Relaxed point defects in OCu2 (Pn-3m)

Each is one defect in a periodic cell, named by the atoms that it adds and removes. Nearby atoms may have rearranged, and its site needn't be the most stable one. Unless it was free, the lattice is the bulk crystal's, which may come from another functional.

One O vacancy (Cu48O23), relaxed in HSE06:
71
Lattice="4.2818 8.5637 4.2818 0 -4.2818 -12.8455 -12.8455 -4.2818 0" pbc="T T T"
Cu -11.957 -7.674 -11.957
Cu -5.344 -5.35 -11.77
O -10.814 -6.529 -10.814
O -2.152 -2.135 -10.701
Cu -1.059 -3.223 -9.674
Cu 1.058 -1.119 -9.684
Cu -7.49 -5.352 -9.631
Cu -9.618 -3.181 -9.618
Cu -5.41 -3.174 -9.608
Cu -3.229 -1.067 -9.632
O -8.563 -4.277 -8.563
O -4.301 0.006 -8.56
O 0.055 0.003 -8.56
Cu 3.394 3.394 -7.671
Cu -9.631 -5.352 -7.49
Cu -7.507 -3.185 -7.507
Cu -3.229 -3.23 -7.512
Cu -5.394 -1.056 -7.509
Cu -1.047 -1.069 -7.493
Cu -3.22 1.075 -7.49
Cu 1.147 1.123 -7.519
O 2.254 2.253 -6.519
O -6.422 -2.149 -6.422
O -2.148 -2.149 -6.43
O -2.138 2.141 -6.422
Cu -9.608 -3.174 -5.41
Cu -5.353 -3.227 -5.353
Cu -7.509 -1.056 -5.394
Cu -3.216 -1.052 -5.352
Cu -5.401 1.063 -5.401
Cu 1.109 3.236 -5.411
Cu -11.77 -5.35 -5.344
Cu -1.066 1.074 -5.347
O -8.56 0.006 -4.301
O 0.001 0 -4.27
O -4.28 0.053 -4.28
O -0.028 4.252 -4.31
Cu -7.512 -3.23 -3.229
Cu -9.632 -1.067 -3.229
Cu -5.352 -1.052 -3.216
Cu -1.054 -1.054 -3.172
Cu -7.49 1.075 -3.22
Cu -3.161 1.068 -3.161
Cu 1.058 1.058 -3.182
Cu -1.046 3.153 -3.174
O -10.701 -2.135 -2.152
O -6.43 -2.149 -2.148
O -6.422 2.141 -2.138
O -2.032 2.043 -2.032
Cu -9.674 -3.223 -1.059
Cu -3.172 -1.054 -1.054
Cu -5.347 1.074 -1.066
Cu 1.054 3.173 -1.061
Cu 3.214 5.349 -1.051
Cu -7.493 -1.069 -1.047
Cu -3.174 3.153 -1.046
Cu -0.891 0.889 -0.891
O -4.27 0 0.001
O -4.31 4.252 -0.028
O 0.001 4.264 0.001
O -8.56 0.003 0.055
Cu -9.684 -1.119 1.058
Cu -7.519 1.123 1.147
Cu -3.182 1.058 1.058
Cu -5.411 3.236 1.109
Cu -1.061 3.173 1.054
Cu 1.071 5.342 1.071
O 2.141 6.419 2.141
O -6.519 2.253 2.254
Cu -1.051 5.349 3.214
Cu -7.671 3.394 3.394
